KCaYF6 (P-6)

KCaYF6 was modelled from NaCaYF6 (P3; itself a constructed crystal) by replacing Na by K.

PBEsol: plane-wave DFT (our DFT code), gave the structure
HSE06: hybrid DFT (our DFT code), relaxed for itself
PET-MAD-S 1.6: machine-learned potential, relaxed for itself
r2SCAN: meta-GGA DFT (our DFT code), relaxed for itself

Computing times, on virtual CPUs of a shared AMD EPYC server
Method | k-points | One run
PBEsol (our DFT code) | 5×5×7 | 16 s on 1 CPU
r2SCAN (our DFT code) | 5×5×7 | 12 s on 1 CPU
mBEEF (VASP) | 5×5×7 | not given
HISS (our DFT code) | 3×3×5 | 47 s on 1 CPU
HSE06 (our DFT code) | 3×3×5 | 40 s on 1 CPU
PET-MAD-S 1.6 | n/a | under 1 s on 1 CPU
One run is the wall time to compute the 9-atom cell from scratch, at fixed geometry with those k-points, plus any analysis of its bands, orbitals and charges, which differs between methods. Semilocal runs correct the energies, forces and stresses of HISS (our DFT code) and HSE06 (our DFT code) for a coarse k-mesh, and a single run's time leaves them out.

An atom moved by 0.9 Å as the cell relaxed, so its bonds may not be those that it was built with. The HSE06 k-mesh is coarse, which can put its gap about 0.05 eV off.

{"space_group": "P-6 (No. 174)", "abc_angstrom": [6.255, 6.255, 3.461], "angles": [90, 90, 120], "sites": [["F", "3j", 0.0706, 0.4307, 0], ["F", "3k", 0.3946, 0.2805, 0.5], ["K", "1a", 0, 0, 0], ["Ca", "1d", 0.3333, 0.6667, 0.5], ["Y", "1e", 0.6667, 0.3333, 0]]}

At 0 K, PBEsol finds no imaginary vibration at the zone centre.

Property | PBEsol | HSE06 | PET-MAD-S 1.6 | r2SCAN
Band gap (eV) | 7.34 | 9.54 | n/a | 8.20
Formation energy (eV/atom) | −3.793 | −3.923 | −4.117 | −4.091
Volume per atom (Å³) | 13.03 | 13.38 | 13.19 | 13.16
Mean static permittivity | 10.1 | n/a | n/a | 8.9
Bulk modulus (GPa) | 78 | 75 | 84 | 82
Harmonic-mean electron mass (m_e) | 0.684 | 0.618 | n/a | 0.776
Harmonic-mean hole mass (m_e) | 5.79 | 5.62 | n/a | 5.87

In PBEsol the gap is indirect; the valence edge is mainly F p. Local-orbital PBEsol in the program SIESTA disagrees on the harmonic-mean hole mass, giving 7.47 m_e.